Relaxed structures from a DFT study of the etch step COF2(g) → COF (on 1 Hf and 1 O) + F (on 1 Hf) (COF2 breaking its C-F bond) on bare monoclinic HfO2(-111)

They can include metastable forms and reference structures, such as a clean host or a free molecule. Learned potentials proposed many of the starting structures, and made any amorphous part.

A slab (CF2Hf36O73), relaxed in r2SCAN+rVV10 with the first 36 atoms held:
112
Lattice="11.8704 0 0 -4.9449 11.0328 0 0 0 25" pbc="T T F"
O 7.925 3.174 6
O 2.319 6.852 6
O -3.286 10.529 6
O 10.59 0.415 6.448
O 4.985 4.093 6.448
O -0.62 7.771 6.448
O 4.385 0.5 6.553
O -1.22 4.177 6.553
O 5.045 7.855 6.553
O 8.164 0.628 6.949
Hf 9.442 2.306 6.904
O 2.559 4.306 6.949
Hf 3.837 5.984 6.904
O -3.046 7.983 6.949
Hf -1.768 9.662 6.904
O 1.771 1.988 7.136
O 8.036 5.665 7.136
O 2.431 9.343 7.136
Hf 3.791 2.556 7.16
Hf -1.815 6.234 7.16
Hf 4.451 9.911 7.16
Hf 6.25 0.095 7.445
Hf 0.579 0.316 7.425
Hf 0.645 3.773 7.445
Hf 6.844 3.994 7.425
Hf 6.91 7.45 7.445
Hf 1.239 7.671 7.425
O 5.826 2.099 7.943
O 0.221 5.776 7.943
O 6.486 9.454 7.943
O -0.571 2.208 8.154
O 5.695 5.886 8.154
O 0.089 9.564 8.154
O 8.513 3.061 8.492
O 2.908 6.738 8.492
O -2.697 10.416 8.492
O 3.743 2.9 9.128
O -1.868 6.581 9.133
O 4.397 10.25 9.131
O 6.639 0.183 9.495
O 1.029 3.86 9.495
O 7.301 7.537 9.498
O 0.223 0.262 9.734
O 6.493 3.941 9.735
O 0.886 7.621 9.734
Hf 5.489 2.023 10.032
Hf -0.129 5.709 10.044
Hf 6.148 9.377 10.031
O 4.209 0.434 10.172
O -1.395 4.107 10.186
O 4.875 7.786 10.188
Hf -0.286 2.244 10.27
Hf 5.984 5.921 10.275
Hf 0.371 9.597 10.27
Hf 8.539 3.541 10.502
Hf 2.937 7.215 10.496
Hf -2.672 10.9 10.493
O 9.643 1.671 10.581
O 4.046 5.347 10.583
O -1.561 9.032 10.597
Hf 8.373 0.081 10.74
Hf 2.768 3.755 10.733
Hf -2.825 7.426 10.76
O 1.759 1.845 11.029
O 8.028 5.518 11.048
O 2.42 9.193 11.044
O 7.22 1.918 11.281
O 1.626 5.593 11.261
O -3.988 9.273 11.277
O 4.514 2.869 11.649
O 5.17 10.232 11.647
O -1.107 6.542 11.66
O -0.256 2.739 12.276
O 6.016 6.417 12.281
O 0.426 10.152 12.264
O 8.826 3.571 12.619
O 3.246 7.255 12.614
O -2.391 10.952 12.606
O 8.03 0.006 12.834
O 2.428 3.685 12.822
O -3.172 7.364 12.86
Hf 1.405 1.798 13.338
Hf 7.609 2.009 13.332
Hf 7.682 5.466 13.348
Hf 2 5.686 13.306
Hf 2.075 9.134 13.306
Hf -3.616 9.379 13.319
O 0.873 7.482 13.442
O 0.206 0.127 13.616
Hf 4.465 3.23 13.616
O 6.479 3.795 13.614
Hf 5.114 10.583 13.616
Hf -1.142 6.915 13.679
O 0.104 5.163 13.841
Hf -0.55 10.844 13.84
O 5.711 1.471 13.891
Hf -1.185 3.488 13.869
Hf 5.079 7.154 13.87
O 6.348 8.841 13.856
O 9.471 1.605 14.225
O 3.868 5.279 14.216
O -1.763 9.022 14.197
O 3.267 1.691 14.317
O -2.337 5.347 14.332
O 3.909 9.045 14.329
O 0.328 2.607 14.771
O 6.592 6.274 14.775
O 0.915 9.85 14.777
O -0.321 7.317 15.87
C 0.064 8.257 16.495
F -0.685 9.229 16.924
F 1.238 8.322 17.049

A slab (CF2Hf36O73), relaxed in r2SCAN+rVV10 with the first 36 atoms held:
112
Lattice="11.8704 0 0 -4.9449 11.0328 0 0 0 25" pbc="T T F"
O 7.925 3.174 6
O 2.319 6.852 6
O -3.286 10.529 6
O 10.59 0.415 6.448
O 4.985 4.093 6.448
O -0.62 7.771 6.448
O 4.385 0.5 6.553
O -1.22 4.177 6.553
O 5.045 7.855 6.553
O 8.164 0.628 6.949
Hf 9.442 2.306 6.904
O 2.559 4.306 6.949
Hf 3.837 5.984 6.904
O -3.046 7.983 6.949
Hf -1.768 9.662 6.904
O 1.771 1.988 7.136
O 8.036 5.665 7.136
O 2.431 9.343 7.136
Hf 3.791 2.556 7.16
Hf -1.815 6.234 7.16
Hf 4.451 9.911 7.16
Hf 6.25 0.095 7.445
Hf 0.579 0.316 7.425
Hf 0.645 3.773 7.445
Hf 6.844 3.994 7.425
Hf 6.91 7.45 7.445
Hf 1.239 7.671 7.425
O 5.826 2.099 7.943
O 0.221 5.776 7.943
O 6.486 9.454 7.943
O -0.571 2.208 8.154
O 5.695 5.886 8.154
O 0.089 9.564 8.154
O 8.513 3.061 8.492
O 2.908 6.738 8.492
O -2.697 10.416 8.492
O 3.738 2.906 9.133
O -1.863 6.586 9.122
O 4.402 10.259 9.128
O 6.64 0.186 9.494
O 1.038 3.859 9.498
O 7.294 7.541 9.494
O 0.23 0.27 9.732
O 6.488 3.942 9.733
O 0.885 7.617 9.737
Hf 5.483 2.028 10.031
Hf -0.112 5.699 10.035
Hf 6.146 9.381 10.031
O 4.208 0.432 10.161
O -1.392 4.104 10.162
O 4.869 7.789 10.19
Hf -0.284 2.248 10.273
Hf 5.978 5.923 10.274
Hf 0.373 9.6 10.27
Hf 8.541 3.546 10.497
Hf 2.93 7.205 10.503
Hf -2.667 10.904 10.499
O 9.65 1.676 10.588
O 4.044 5.351 10.589
O -1.553 9.025 10.61
Hf 8.376 0.091 10.732
Hf -2.841 7.432 10.728
Hf 2.764 3.764 10.756
O 8.022 5.52 11.033
O 2.431 9.195 11.03
O 1.764 1.844 11.053
O 7.223 1.925 11.276
O 1.622 5.594 11.288
O -3.985 9.285 11.271
O -1.146 6.496 11.621
O 5.177 10.238 11.64
O 4.51 2.869 11.653
O -0.241 2.779 12.275
O 6.027 6.438 12.276
O 0.451 10.196 12.254
O 8.841 3.58 12.611
O 3.242 7.263 12.639
O -2.356 10.935 12.618
O 8.046 0.015 12.823
O 2.425 3.71 12.849
O -3.174 7.375 12.823
Hf 1.425 1.809 13.347
Hf 7.622 2.014 13.327
Hf 7.689 5.471 13.336
O 0.814 7.525 13.296
Hf 2.103 9.142 13.268
Hf -3.591 9.377 13.318
Hf 2.014 5.715 13.376
O 0.229 0.138 13.6
Hf 4.479 3.236 13.618
O 6.496 3.797 13.598
Hf -1.145 6.928 13.574
Hf 5.137 10.595 13.607
O 5.735 1.472 13.917
Hf -1.177 3.505 13.867
O 0.11 5.212 13.907
Hf 5.097 7.161 13.874
O 6.376 8.853 13.859
Hf -0.505 10.833 13.858
O 9.489 1.621 14.217
O 3.944 5.256 14.175
O -1.729 8.97 14.212
O 3.282 1.689 14.32
O -2.331 5.368 14.311
O 3.94 9.064 14.309
O 0.336 2.622 14.772
O 6.616 6.284 14.771
O 0.977 9.832 14.76
O 2.118 6.906 15.592
F 0.027 7.409 16.129
C 1.328 7.538 16.221
F 1.621 8.348 17.178

A slab (CF2Hf36O73), relaxed in r2SCAN+rVV10 with the first 36 atoms held:
112
Lattice="11.8704 0 0 -4.9449 11.0328 0 0 0 25" pbc="T T F"
O 7.925 3.174 6
O 2.319 6.852 6
O -3.286 10.529 6
O 10.59 0.415 6.448
O 4.985 4.093 6.448
O -0.62 7.771 6.448
O 4.385 0.5 6.553
O -1.22 4.177 6.553
O 5.045 7.855 6.553
O 8.164 0.628 6.949
Hf 9.442 2.306 6.904
O 2.559 4.306 6.949
Hf 3.837 5.984 6.904
O -3.046 7.983 6.949
Hf -1.768 9.662 6.904
O 1.771 1.988 7.136
O 8.036 5.665 7.136
O 2.431 9.343 7.136
Hf 3.791 2.556 7.16
Hf -1.815 6.234 7.16
Hf 4.451 9.911 7.16
Hf 6.25 0.095 7.445
Hf 0.579 0.316 7.425
Hf 0.645 3.773 7.445
Hf 6.844 3.994 7.425
Hf 6.91 7.45 7.445
Hf 1.239 7.671 7.425
O 5.826 2.099 7.943
O 0.221 5.776 7.943
O 6.486 9.454 7.943
O -0.571 2.208 8.154
O 5.695 5.886 8.154
O 0.089 9.564 8.154
O 8.513 3.061 8.492
O 2.908 6.738 8.492
O -2.697 10.416 8.492
O 3.734 2.895 9.133
O -1.868 6.568 9.131
O 4.399 10.251 9.129
O 6.634 0.182 9.497
O 1.035 3.858 9.499
O 7.297 7.536 9.496
O 0.227 0.264 9.735
O 6.49 3.942 9.733
O 0.884 7.616 9.734
Hf 5.479 2.029 10.042
Hf -0.116 5.698 10.032
Hf 6.146 9.378 10.031
O 4.212 0.429 10.198
O -1.39 4.108 10.195
O 4.873 7.788 10.19
Hf -0.284 2.242 10.274
Hf 5.978 5.917 10.273
Hf 0.373 9.595 10.27
Hf 8.54 3.539 10.499
Hf 2.933 7.219 10.497
Hf -2.672 10.892 10.5
O 9.647 1.671 10.579
O 4.039 5.351 10.583
O -1.57 9.023 10.574
Hf 8.371 0.079 10.737
Hf -2.838 7.431 10.74
Hf 2.779 3.749 10.759
O 8.025 5.515 11.044
O 2.421 9.198 11.034
O 1.761 1.839 11.053
O 7.226 1.92 11.272
O 1.617 5.591 11.28
O -3.993 9.27 11.277
O -1.09 6.558 11.646
O 5.174 10.236 11.645
O 4.512 2.877 11.655
O -0.258 2.73 12.283
O 6.006 6.414 12.278
O 0.396 10.065 12.279
O 8.831 3.57 12.62
O 3.21 7.264 12.611
O -2.391 10.916 12.613
O 8.03 0.004 12.828
O -3.18 7.358 12.832
O 2.442 3.684 12.861
Hf 1.408 1.782 13.344
Hf 7.605 2.008 13.321
Hf 7.668 5.464 13.344
Hf 1.997 5.696 13.327
Hf 2.067 9.144 13.344
Hf -3.606 9.359 13.327
O 0.214 0.117 13.63
O 6.48 3.794 13.59
Hf -1.148 6.9 13.615
O 0.871 7.474 13.64
Hf 5.12 10.582 13.613
Hf 4.465 3.216 13.669
O 5.692 1.467 13.814
O 0.087 5.156 13.847
O 6.355 8.836 13.848
Hf -1.19 3.475 13.87
Hf 5.066 7.159 13.862
Hf -0.535 10.823 13.863
O 9.47 1.602 14.224
O 3.842 5.335 14.243
O -1.745 8.956 14.23
O 3.252 1.649 14.33
O -2.344 5.363 14.329
O 3.924 9.045 14.328
O 0.329 2.603 14.778
O 6.575 6.271 14.774
O 0.984 9.96 14.774
O 4.859 3.337 16.022
F 2.792 3.833 16.637
C 4.055 3.63 16.844
F 4.325 3.784 18.105
